Relaxed structures from a DFT study of randomly placed interstitial O atoms in NiAl (Pm-3m); 11.8 per 100 lattice sites

They can include metastable forms, forms that only their symmetry keeps from distorting, and reference structures, such as a clean host or a free molecule. Many lattices were held, and may come from another functional. Learned potentials proposed many of the starting structures, and made any amorphous part.

A periodic cell (106 Al, 106 Ni and 25 O atoms), relaxed in PBEsol with the lattice free:
237
Lattice="-0.0267 -11.7853 5.8945 2.8451 -5.99 -11.9959 14.5968 3.041 3.0697" pbc="T T T"
Ni 2.867 -6.044 -11.946
Al 4.335 -7.459 -10.496
Al 10.226 -4.458 -10.406
Ni 8.645 -5.875 -9.27
Ni 5.682 -8.913 -9.068
Ni 2.943 -6.011 -9.109
Ni 2.886 -8.894 -9.048
Ni 5.745 -5.979 -8.913
Ni 2.885 -11.52 -8.84
Ni 11.721 -5.801 -8.597
Al 7.047 -10.617 -7.626
Al 9.829 -10.297 -7.529
Al 4.277 -10.249 -7.5
O 8.261 -9.222 -7.485
O 10.848 -8.799 -7.458
Al 7.104 -7.684 -7.481
Al 4.286 -7.456 -7.529
O 8.632 -6.701 -7.486
Al 13.241 -7.26 -7.357
Al 7.208 -4.653 -7.391
Al 4.24 -4.65 -7.4
Al 10.227 -4.47 -7.362
Al 13.159 -4.36 -7.381
Al 16.04 -4.427 -7.438
Al 4.447 -13.404 -7.304
Al 10.317 -7.163 -7.137
Ni 8.717 -12.316 -6.415
Ni 6.02 -15.251 -6.307
Ni 11.425 -2.841 -6.209
Ni 5.773 -3.042 -6.095
Ni 14.734 -2.957 -6.057
Ni 2.825 -14.893 -6.024
Ni 2.852 -11.799 -6.013
Ni 5.595 -11.457 -5.993
O 12.337 -10.453 -5.963
Ni 5.579 -8.889 -5.952
Ni 2.804 -8.775 -5.953
Ni 5.698 -6.114 -6.017
Ni 2.891 -5.999 -5.953
Ni 8.627 -3.186 -5.992
Ni 2.914 -3.04 -6.001
Ni 14.669 -8.369 -5.901
Ni 11.784 -5.865 -5.873
Ni 14.629 -5.791 -5.901
O 9.567 -10.641 -5.798
O 5.609 -13.454 -5.573
O 14.884 -10.323 -5.61
Ni 11.792 -8.564 -5.627
Ni 8.468 -6.13 -5.596
Ni 8.545 -8.786 -5.448
Al 7.224 -13.032 -4.76
Al 4.349 -16.364 -4.663
Al 10.119 -13.516 -4.728
Al 10.04 -4.609 -4.668
Al 4.37 -4.543 -4.592
Al 13.175 -4.286 -4.626
Al 4.159 -10.276 -4.473
Al 4.215 -7.398 -4.466
Al 7.144 -4.495 -4.522
Al 1.503 -4.394 -4.515
Al 16.128 -4.268 -4.545
Al 16.096 -1.506 -4.506
Al 7.15 -16.12 -4.389
Al 4.202 -13.313 -4.388
Al 13.332 -10.272 -4.448
Al 6.952 -10.243 -4.4
Al 6.95 -7.484 -4.374
Al 13.174 -7.247 -4.388
O 12.204 -2.79 -4.395
Al 13.195 -1.302 -4.446
Al 13.009 -13.295 -4.333
Al 16.217 -10.334 -4.341
Al 10.136 -7.411 -4.308
Al 16.068 -7.186 -4.342
Al 10.186 -10.32 -4.183
O 7.179 -14.377 -3.509
O 10.074 -12.087 -3.544
Ni 3.179 -2.992 -3.289
Ni 8.551 -2.784 -3.291
Ni 2.888 -14.98 -3.185
Ni 5.782 -2.95 -3.247
Ni 2.84 -11.765 -3.059
Ni 8.439 -6.123 -3.063
Ni 8.998 -15.039 -2.951
Ni 14.513 -14.743 -2.968
Ni 11.682 -8.869 -2.962
Ni 2.753 -8.823 -2.989
Ni 5.628 -5.963 -2.994
Ni 2.858 -5.849 -3
O 10.257 -3.928 -3.038
Ni 5.37 -15.078 -2.879
Ni 11.582 -14.871 -2.941
Ni 14.567 -11.742 -2.859
Ni 5.567 -11.65 -2.932
Ni 8.197 -11.528 -2.929
Ni 8.583 -8.935 -2.92
Ni 5.463 -8.823 -2.922
O 14.215 -7.177 -2.875
Ni 11.545 -6.14 -2.922
Ni 14.922 -5.355 -2.916
O 13.007 -4.825 -2.937
Ni 14.855 -2.733 -2.852
Ni 12.018 -11.513 -2.815
Ni 14.762 -9.081 -2.819
Ni 11.289 -2.338 -2.685
O 1.678 -2.972 -2.039
Al 10.381 -13.1 -1.865
Al 7.227 -1.463 -1.855
Al 6.859 -13.421 -1.829
Al 7.119 -4.383 -1.727
Al 4.214 -13.343 -1.62
Al 16.032 -13.299 -1.563
O 8.605 -13.126 -1.625
Al 1.373 -10.32 -1.552
Al 7.004 -7.465 -1.596
Al 1.364 -7.344 -1.561
Al 4.27 -4.427 -1.566
Al 13.132 -1.434 -1.561
Al 13.132 -13.289 -1.514
Al 4.129 -10.305 -1.517
Al 6.948 -10.204 -1.52
Al 10.233 -10.191 -1.493
Al 10.107 -7.412 -1.543
Al 4.132 -7.35 -1.511
Al 4.394 -1.569 -1.539
Al 16.099 -10.369 -1.431
Al 13.22 -10.213 -1.37
Al 13.124 -7.405 -1.382
Al 16.01 -7.247 -1.432
Al 1.404 -4.61 -1.397
Al 10.199 -4.5 -1.36
Al 13.141 -4.235 -1.257
Al 16.032 -4.232 -1.259
Al 1.591 -1.375 -1.252
Al 10.056 -1.214 -1.189
O 12.993 0.18 -0.754
Ni 8.469 -5.92 -0.608
O 5.953 -1.406 -0.518
O 8.357 -1.425 -0.363
Ni 8.581 -11.617 -0.26
Ni 2.834 -11.857 -0.171
Ni 5.647 -11.846 -0.196
Ni 11.628 -11.767 -0.167
Ni 8.607 -8.915 -0.22
Ni 11.795 -5.896 -0.205
Ni 14.626 -11.896 -0.078
Ni 5.509 -8.825 -0.126
Ni 5.573 -5.952 -0.119
Ni 8.782 0.53 -0.058
Ni 2.727 -8.852 -0.004
Ni 11.587 -8.773 -0.024
Ni 14.696 -8.773 0.006
Ni 2.767 -5.944 0.023
Ni 5.674 -3.358 0.04
Ni 8.656 -3.367 -0.038
Ni 11.599 -2.804 0.045
Ni 14.548 -2.692 0.026
Ni 3.093 -0.02 0.05
Ni 14.524 -5.852 0.111
Ni 3.052 -2.886 0.238
Ni 14.609 0.148 0.185
Ni 5.749 0.478 0.2
Ni 11.392 0.15 0.376
Al 7.099 -1.436 1.123
Al 4.317 -13.297 1.221
Al 7.161 -13.272 1.16
Al 10.013 -13.172 1.159
Al 7.087 -10.415 1.199
Al 10.066 -10.364 1.186
Al 6.988 -7.559 1.232
Al 1.441 -13.307 1.327
Al 4.226 -10.356 1.331
Al 13.119 -10.35 1.286
Al 16.131 -10.42 1.304
O 8.314 -6.301 1.263
Al 7.195 -4.698 1.297
Al 4.214 -7.415 1.428
Al 9.872 -7.43 1.41
Al 1.343 -7.408 1.495
Al 13.079 -7.391 1.5
Al 4.221 -4.609 1.497
Al 1.437 -4.411 1.473
Al 10.257 -4.24 1.5
Al 13.113 -4.232 1.499
Al 1.506 -10.403 1.565
O 10.849 -5.926 1.566
Al 4.319 -1.406 1.595
Al 13.103 -1.392 1.626
Al 10.307 -1.403 1.727
Al 13.127 1.573 1.729
Al 10.155 1.54 1.767
O 8.566 -1.39 2.194
Ni 5.747 -3.074 2.486
Ni 5.71 -11.85 2.598
Ni 11.438 -11.698 2.598
Ni 8.515 -9.229 2.57
Ni 14.721 -9.168 2.601
Ni 11.508 -9.032 2.556
Ni 8.634 -11.785 2.714
Ni 5.777 -8.95 2.733
Ni 8.523 -3.277 2.686
Ni 2.927 -11.952 2.815
Ni 14.741 -11.768 2.766
Ni 14.504 -5.598 2.806
Ni 5.725 -6.032 2.915
Ni 2.842 -8.847 2.956
Ni 2.805 -6.031 2.972
Ni 14.528 -2.869 3.009
Ni 11.714 0.075 3.103
O 9.102 -7.425 3.2
Ni 8.377 -5.602 3.211
Ni 11.688 -2.866 3.164
Ni 14.518 0.094 3.172
Ni 11.889 -5.871 3.287
O 14.62 -7.459 3.588
Al 13.043 -10.254 3.968
Al 4.426 -10.475 4.169
Al 10.155 -10.273 4.228
Al 4.414 -7.554 4.232
Al 7.384 -7.608 4.245
Al 7.186 -10.351 4.253
Al 10.116 -4.411 4.32
Al 10.427 -7.602 4.422
Al 1.587 -10.473 4.515
Al 13.218 -1.329 4.532
Al 12.941 -4.302 4.619
Al 13.221 -7.267 4.696
O 13.142 -8.98 5.216
O 14.425 -4.376 5.649
Ni 5.822 -8.864 5.759
Ni 8.871 -6.322 5.807
Ni 11.562 -6.25 5.917
Ni 8.835 -8.826 6.012
Ni 14.82 -8.867 6.283
Ni 11.448 -8.845 6.298
Ni 14.735 -6.166 6.407
Al 13.071 -7.316 7.623

A periodic cell (106 Al, 106 Ni and 25 O atoms), relaxed in PBEsol with the lattice free:
237
Lattice="-2.9205 5.8509 -11.9304 3.0133 -11.7184 -5.9966 -14.8284 -2.904 0.0674" pbc="T T T"
Ni -14.561 -8.691 -17.621
O -8.826 -7.356 -17.236
O -2.854 -4.446 -16.927
O -12.847 -8.741 -16.768
Al -7.182 -7.423 -16.553
Al -7.378 -4.502 -16.489
Al -4.431 -7.348 -16.425
Al -10.343 -7.123 -16.321
Al -4.543 -4.479 -16.347
Al -1.245 -4.346 -16.16
Al -13.235 -7.137 -16.088
O -10.383 -8.826 -15.855
O -7.423 -6.017 -15.416
O -7.419 -3.597 -14.917
Ni -11.752 -2.851 -14.863
Ni -5.635 -2.83 -14.937
Ni -5.534 -5.98 -14.755
Ni -0.204 -5.963 -14.759
Ni -11.699 -5.853 -14.786
Ni -14.635 -2.791 -14.813
Ni -9.172 -2.814 -14.769
Ni -8.74 -8.954 -14.692
Ni -2.955 -5.926 -14.696
Ni -14.686 -5.844 -14.711
Ni -2.98 -2.777 -14.743
Ni -9.212 -5.793 -14.638
Ni -11.771 -8.834 -14.471
Al -7.411 -7.37 -13.584
Al -1.335 -1.434 -13.594
Al -4.586 1.482 -13.583
Al -4.478 -1.341 -13.477
Al -4.401 -7.433 -13.394
Al -1.56 -7.416 -13.399
Al -13.118 -4.41 -13.442
Al -4.4 -4.359 -13.4
Al -1.447 -4.275 -13.378
Al -16.086 -1.355 -13.403
Al -13.164 -1.412 -13.447
Al -10.331 -1.411 -13.362
Al -7.445 -1.377 -13.407
Al -7.404 1.488 -13.441
Al -10.222 -10.285 -13.3
Al -13.41 -10.14 -13.327
Al -10.33 -7.359 -13.261
Al -13.274 -7.338 -13.316
Al -10.373 -4.308 -13.274
Al -7.428 -4.314 -13.267
Ni -14.532 -3.009 -12.312
Ni -11.718 2.701 -12.336
Ni -6.195 -5.974 -12.221
Ni -0.059 -5.962 -12.124
Ni -5.897 -2.761 -12.098
Ni -11.524 0.166 -12.095
Ni -8.747 -8.796 -11.98
Ni -5.884 -8.774 -11.966
Ni -3.029 -8.826 -11.958
Ni -0.145 -8.782 -11.976
Ni -8.798 -5.928 -11.997
Ni -14.5 -5.782 -11.99
Ni -2.614 -5.777 -11.957
Ni -3.199 -2.891 -11.95
Ni -6.031 -0.029 -11.967
Ni -8.86 2.912 -12.018
Ni -6.136 3.079 -11.997
Ni -11.871 -8.79 -11.851
Ni -8.817 -2.805 -11.884
O -1.909 -1.363 -11.88
Ni -8.898 0.049 -11.888
Ni -15.199 0.273 -11.91
O -3.965 1.759 -11.913
Ni -2.823 3.35 -11.85
Ni -11.759 -5.887 -11.827
Ni -11.821 -2.988 -11.849
O -13.417 -0.588 -11.796
Ni -3.25 -0.032 -11.728
O -4.478 -5.836 -11.319
Al -13.246 1.298 -10.673
Al -1.448 -10.116 -10.563
Al -7.371 -4.434 -10.568
Al -10.244 -4.346 -10.574
Al -4.43 -10.173 -10.521
Al -10.27 -10.143 -10.548
Al -10.234 -7.396 -10.484
Al -7.377 -7.38 -10.512
Al -1.456 -7.316 -10.464
O -15.122 -2.49 -10.51
Al -10.413 -1.425 -10.459
Al -7.42 -1.389 -10.49
Al -10.419 1.527 -10.487
Al -7.417 1.517 -10.521
Al -13.265 -10.301 -10.438
Al -7.346 -10.214 -10.448
Al -4.466 -7.409 -10.423
Al -13.113 -7.297 -10.356
Al -13.233 -4.412 -10.398
Al -4.259 -4.281 -10.418
Al -1.459 -4.244 -10.441
Al -4.552 -1.436 -10.35
Al -1.661 1.658 -10.432
Al -4.572 4.398 -10.352
O 0.101 -5.179 -10.277
Al -4.68 1.489 -10.276
Al -13.385 -1.577 -10.249
Al -1.413 -1.152 -10.177
Al -16.34 1.401 -10.05
O -5.842 -4.431 -9.588
Ni 0.079 -8.855 -9.282
Ni -11.671 -11.767 -9.18
Ni -2.938 -8.729 -9.186
Ni -8.757 -5.88 -9.154
Ni -11.432 -5.749 -9.23
Ni -8.806 -3.198 -9.16
Ni -8.939 0.299 -9.169
Ni -9.165 -11.539 -9.109
Ni -5.576 -11.531 -9.03
Ni -11.664 -8.968 -9.004
Ni -8.835 -8.825 -8.992
Ni -5.99 -8.758 -8.952
Ni -11.844 -2.941 -8.951
Ni -3.137 0.141 -8.955
Ni -14.521 0.151 -8.986
Ni -8.93 2.868 -9.01
Ni -5.992 -6.244 -8.863
Ni -2.852 -5.924 -8.892
Ni -2.875 -2.883 -8.947
Ni -0.23 -2.672 -8.942
Ni -6.054 -2.587 -8.927
Ni -11.887 -0.016 -8.89
Ni -6.019 -0.023 -8.891
Ni -6.044 2.906 -8.915
Ni -3.234 2.917 -8.921
O -13.25 -6.438 -8.702
Ni -0.002 -6.171 -8.614
Ni -14.571 -3.025 -8.53
O -9.001 -1.442 -8.299
Al 1.622 -10.198 -7.863
Al -1.411 -10.329 -7.716
Al -10.341 -13.127 -7.571
Al -4.311 -10.026 -7.582
Al -4.2 -4.384 -7.562
Al -1.522 1.285 -7.581
Al -13.158 -10.223 -7.461
Al -7.392 -10.124 -7.483
Al -10.243 -7.549 -7.489
Al -4.376 -7.358 -7.49
Al -7.624 -4.468 -7.463
Al -1.417 -4.393 -7.47
Al -10.283 -4.204 -7.467
Al -4.436 -1.413 -7.478
Al -7.527 1.476 -7.494
Al -10.332 -10.305 -7.426
Al -7.467 -7.37 -7.422
Al -1.553 -7.327 -7.432
Al -13.232 -1.465 -7.359
Al -7.48 -1.503 -7.364
Al -1.494 -1.454 -7.408
Al -10.527 -1.431 -7.364
Al -10.313 1.427 -7.408
Al -4.558 1.468 -7.427
O -10.88 -5.886 -7.334
Al -13.284 -4.491 -7.332
O -15.609 -0.015 -7.342
Al -13.347 -7.498 -7.222
O -5.895 -4.433 -7.013
O -7.38 -11.761 -6.691
O 1.587 -11.581 -6.7
O 1.493 -8.873 -6.651
O -1.356 -8.903 -6.621
Ni -5.492 -11.518 -6.312
Ni -2.918 -11.752 -6.189
Ni -6.176 0.019 -6.235
Ni -0.302 -11.915 -6.118
Ni -2.971 -2.912 -6.064
Ni -2.865 0.053 -6.099
Ni -11.68 -8.815 -5.954
Ni -5.885 -8.814 -5.973
Ni -0.075 -5.874 -5.952
Ni -3.01 -5.827 -6.038
Ni -14.789 -2.905 -5.975
Ni -8.835 -8.774 -5.91
Ni -5.89 -6.124 -5.936
Ni -11.78 -3.012 -5.909
Ni 0.012 -3.008 -5.93
Ni -6.012 -2.767 -5.897
Ni -11.764 0.022 -5.918
Ni -9.073 -11.663 -5.754
Ni -3.164 -8.779 -5.755
Ni -8.713 -5.927 -5.803
Ni -8.848 -3.149 -5.753
Ni -8.916 0.103 -5.795
Ni -11.552 -11.702 -5.712
Ni -12.028 -5.928 -5.72
Ni -14.53 -0.022 -5.727
Ni 0.059 -8.336 -5.307
Al -1.442 1.487 -4.668
Al -1.567 -4.359 -4.582
Al -10.299 -1.587 -4.591
Al -4.374 -1.616 -4.573
Al -1.534 -1.406 -4.62
Al -10.31 -7.327 -4.471
Al -10.367 -4.469 -4.452
Al -7.33 -4.487 -4.454
Al -13.369 -4.425 -4.486
Al -4.407 -4.427 -4.546
Al -13.221 -1.552 -4.51
Al -7.453 -1.489 -4.469
O -5.195 -0.025 -4.536
Al -7.426 -10.15 -4.398
Al -13.345 -7.367 -4.416
Al -7.372 -7.336 -4.445
Al -4.481 -7.325 -4.443
Al -1.718 -7.148 -4.447
Al -10.269 -10.154 -4.323
Al -12.989 -10.139 -4.339
Ni 0.057 -6.146 -3.312
Ni -5.831 -3.032 -3.153
Ni -14.786 -2.894 -3.229
Ni -0.193 -2.651 -3.167
Ni -2.869 0.112 -3.197
Ni -11.799 -5.899 -3.054
Ni -5.83 -5.872 -3.063
O -10.402 -0.586 -3.088
Ni -8.886 -5.883 -2.993
Ni -3.097 -5.81 -2.955
Ni -11.946 -3.077 -3.031
Ni -8.783 -3.104 -3.048
Ni -2.986 -2.908 -3.037
Ni -6.099 0.103 -2.805
O 0.035 -4.451 -2.297
Al -13.479 -4.358 -1.659
Al -10.387 -4.42 -1.652
Al -7.333 -1.58 -1.664
Al -4.529 -1.493 -1.673
Al -7.255 -4.432 -1.646
Al -10.331 -1.63 -1.615
Al -1.583 -1.451 -1.591
Ni -11.891 -2.993 -0.458

A periodic cell (106 Al, 106 Ni and 25 O atoms), relaxed in PBEsol with the lattice free:
237
Lattice="0.0397 -5.9639 11.8704 -8.7736 8.9227 5.8936 -11.707 -8.9045 -2.987" pbc="T T T"
Al -10.286 -7.498 -1.684
Al -13.164 -7.437 -1.639
Ni -11.735 -6.158 -0.264
Ni -11.621 -8.873 -0.057
Ni -9.003 -6.318 -0.128
Ni -14.644 -6.05 0.013
O -7.538 -5.078 0.02
Ni -5.791 -2.823 0.027
Ni -8.623 -2.623 -0.046
O -10.158 -3.88 0.068
Al -16.326 -4.538 1.28
Al -13.242 -1.534 1.281
Al -13.092 -7.466 1.374
Al -13.4 -4.501 1.372
Al -4.566 -1.36 1.433
Al -1.275 -1.325 1.397
Al -4.366 1.434 1.43
Al -10.286 -7.388 1.478
Al -7.283 -1.459 1.511
Al -10.142 -1.419 1.504
Al -4.411 -4.407 1.57
Al -10.159 -4.507 1.73
Al -7.259 -4.333 1.659
Al -7.557 -7.365 1.752
O -2.91 -1.826 1.915
O -11.875 -4.388 2.288
Ni -14.91 -2.752 2.424
Ni -14.664 0.053 2.531
Ni -12.037 -0.035 2.595
Ni -14.631 -6.287 2.725
Ni -17.563 0.053 2.678
Ni -2.866 0.206 2.737
Ni -11.612 -8.663 2.939
Ni -17.508 -2.927 2.892
Ni -5.84 2.517 2.942
Ni -5.943 -5.928 3.024
Ni -8.739 -2.906 3.031
Ni -5.832 -2.879 2.973
O -10.093 0.96 3.044
O -12.442 -10.411 3.057
Ni -11.655 -6.179 3.124
Ni -2.795 -3.354 3.12
Ni -8.422 -0.065 3.143
Ni -5.814 -0.108 3.124
Ni -8.795 -9.065 3.172
Ni -8.733 -5.762 3.162
Ni -11.371 -2.639 3.17
O -14.283 -4.439 3.273
Al -16.298 1.42 4.202
Al -10.095 -7.427 4.341
Al -15.929 -4.421 4.286
O -14.619 -2.088 4.307
Al -1.182 -1.751 4.305
Al -18.962 -1.42 4.315
Al -12.971 -1.417 4.28
Al -16.206 -1.266 4.287
O -9.024 3.239 4.312
Al -4.381 -4.548 4.448
O -2.737 -0.813 4.435
Al -12.99 1.406 4.359
Al -10.326 -10.509 4.482
Al -13.174 -7.369 4.505
Al -7.216 -7.428 4.456
Al -7.198 -4.377 4.498
Al -4.346 -1.652 4.493
Al -4.383 1.369 4.452
O -14.651 2.064 4.537
Al -13.225 4.551 4.473
Al -10.391 4.556 4.457
Al -13.29 -10.467 4.63
Al -13.008 -4.396 4.571
Al -10.186 -4.322 4.57
Al -7.213 -1.55 4.555
Al -10.071 -1.394 4.587
Al -7.553 4.462 4.637
Al -7.118 1.345 4.651
Al -10.153 1.692 4.695
O -13.292 -0.093 5.523
Ni -17.395 -2.846 5.567
Ni -14.532 -8.807 5.821
Ni -5.693 -5.948 5.931
Ni -11.722 -2.903 5.916
Ni -17.579 0.032 5.884
Ni -11.868 3.035 5.869
Ni -11.773 5.881 5.894
Ni -8.817 6.085 5.883
Ni -11.777 -11.903 5.984
Ni -8.845 -9.29 5.961
Ni -11.801 -9.222 6.014
O -10.852 -7.491 5.955
O -8.274 -7.424 5.956
Ni -11.757 -5.715 5.981
Ni -8.715 -5.542 5.973
Ni -2.944 -3.337 6.021
Ni -5.704 -3.058 5.95
Ni -8.629 -2.98 6.021
Ni -5.692 -0.17 5.983
Ni -8.735 0.064 5.994
Ni -5.812 3.043 5.956
Ni -14.548 -5.876 6.09
Ni -14.588 -3.051 6.086
Ni -11.333 0.124 6.073
Ni -2.989 0.131 6.196
Ni -15.121 0.295 6.204
Ni -14.496 2.987 6.247
Ni -8.451 2.771 6.257
Al -13.311 -1.213 7.176
O -17.599 -3.78 7.342
O -19.909 -2.714 7.29
Al -4.238 -1.669 7.345
Al -7.225 -1.49 7.339
Al -10.228 4.357 7.252
Al -7.224 4.54 7.318
Al -10.288 -10.48 7.445
Al -13.204 -7.521 7.435
Al -7.125 -4.493 7.417
Al -10.189 -4.331 7.382
Al -10.12 -1.475 7.402
Al -16.102 -1.429 7.435
Al -18.846 -1.252 7.369
Al -4.331 1.583 7.405
Al -13.195 -10.43 7.474
Al -7.203 -7.483 7.469
Al -4.374 -7.463 7.452
Al -4.369 -4.571 7.455
Al -15.913 -4.375 7.498
Al -13.1 -4.381 7.462
Al -7.135 1.361 7.485
Al -13.168 1.591 7.52
Al -10.19 1.6 7.45
Al -10.16 -7.412 7.596
Al -15.909 -7.184 7.552
Al -1.533 -4.644 7.591
Ni -8.838 5.867 8.422
Ni -5.656 -0.195 8.522
Ni -5.731 3.084 8.546
Ni -11.99 -2.44 8.575
Ni -8.43 -2.995 8.671
Ni -11.733 0.083 8.733
Ni -11.724 -11.952 8.82
Ni -8.747 -11.834 8.843
Ni -11.837 -6.238 8.829
Ni -14.58 -2.831 8.832
Ni -8.84 0.076 8.8
Ni -11.68 2.973 8.838
Ni -8.705 3.061 8.803
Ni -11.715 -8.902 8.902
Ni -8.812 -8.943 8.862
Ni -8.598 -5.974 8.858
Ni -5.789 -6.027 8.87
O -11.286 -4.309 8.856
Ni -2.943 -3.113 8.872
Ni -5.754 -2.957 8.875
Ni -14.632 0.07 8.89
Ni -5.796 -8.925 8.975
Ni -2.989 -6.008 8.964
Ni -14.517 -5.787 8.982
Ni -14.512 -9.011 9.129
Ni -17.413 -2.822 9.158
Ni -17.602 -5.98 9.312
Al -7.265 -1.353 10.116
Al -10.282 -10.479 10.235
O -4.693 0.04 10.206
Al -7.355 -10.259 10.267
Al -10.177 -7.456 10.314
Al -7.223 -7.417 10.326
Al -10.13 -4.626 10.263
Al -7.185 -4.498 10.304
Al -4.362 -4.515 10.297
Al -13.159 -4.216 10.318
O -9.544 -2.928 10.306
Al -4.234 -1.689 10.347
Al -10.374 -1.326 10.284
Al -10.328 1.557 10.251
Al -7.458 1.631 10.273
Al -13.126 -10.539 10.357
Al -4.351 -7.459 10.399
Al -13.213 -7.404 10.362
Al -15.89 -7.268 10.423
Al -1.447 -4.491 10.366
Al -16.051 -4.363 10.4
Al -15.961 -1.433 10.414
Al -13.125 -1.371 10.374
Al -13.126 1.498 10.353
O -5.854 2.459 10.414
Al -10.294 4.248 10.433
Al -7.537 4.461 10.403
Al -19.016 -4.441 10.468
O -7.068 0.126 11.174
O -11.62 -4.345 11.303
Ni -11.92 -8.87 11.622
O -7.314 -2.325 11.631
Ni -9.078 0.269 11.609
Ni -17.291 -8.631 11.739
Ni -8.691 -5.985 11.724
Ni -5.776 -5.933 11.703
Ni -14.525 -5.68 11.747
Ni -14.641 -9.081 11.814
Ni -17.59 -5.901 11.798
Ni -2.956 -5.81 11.751
Ni -5.516 -3.105 11.829
Ni -2.867 -3.039 11.802
Ni -17.49 -2.912 11.842
Ni -14.452 0.023 11.81
Ni -11.616 -6.293 11.857
Ni -14.581 -2.869 11.864
Ni -11.634 0.055 11.922
Ni -11.707 2.84 11.913
Ni -8.772 2.967 11.949
Ni -8.884 -3.39 12.091
Ni -11.735 -2.527 12.15
Ni -5.441 0.003 12.22
Ni -8.951 5.522 12.173
Al -16.086 -7.229 13.121
Al -10.513 -4.515 13.194
Al -18.999 -4.411 13.247
Al -16.083 -4.352 13.234
Al -7.138 -4.73 13.258
Al -13.237 -4.257 13.35
Al -4.216 -1.689 13.344
Al -16.056 -1.429 13.292
Al -7.125 -1.798 13.357
Al -10.064 -1.392 13.433
Al -13.212 -1.329 13.403
O -8.335 -0.431 13.418
Al -7.413 1.345 13.429
Al -10.284 1.533 13.41
Ni -8.646 -3.379 14.396
Ni -20.388 -5.93 14.659
Ni -14.706 -2.744 14.711
Ni -11.859 -2.775 14.827
Ni -11.667 0.04 14.834
Ni -8.775 2.913 14.894
O -6.438 -1.518 15.049
Ni -9.009 0.244 15.199
Al -7.241 1.463 16.269
Al -10.353 1.589 16.402
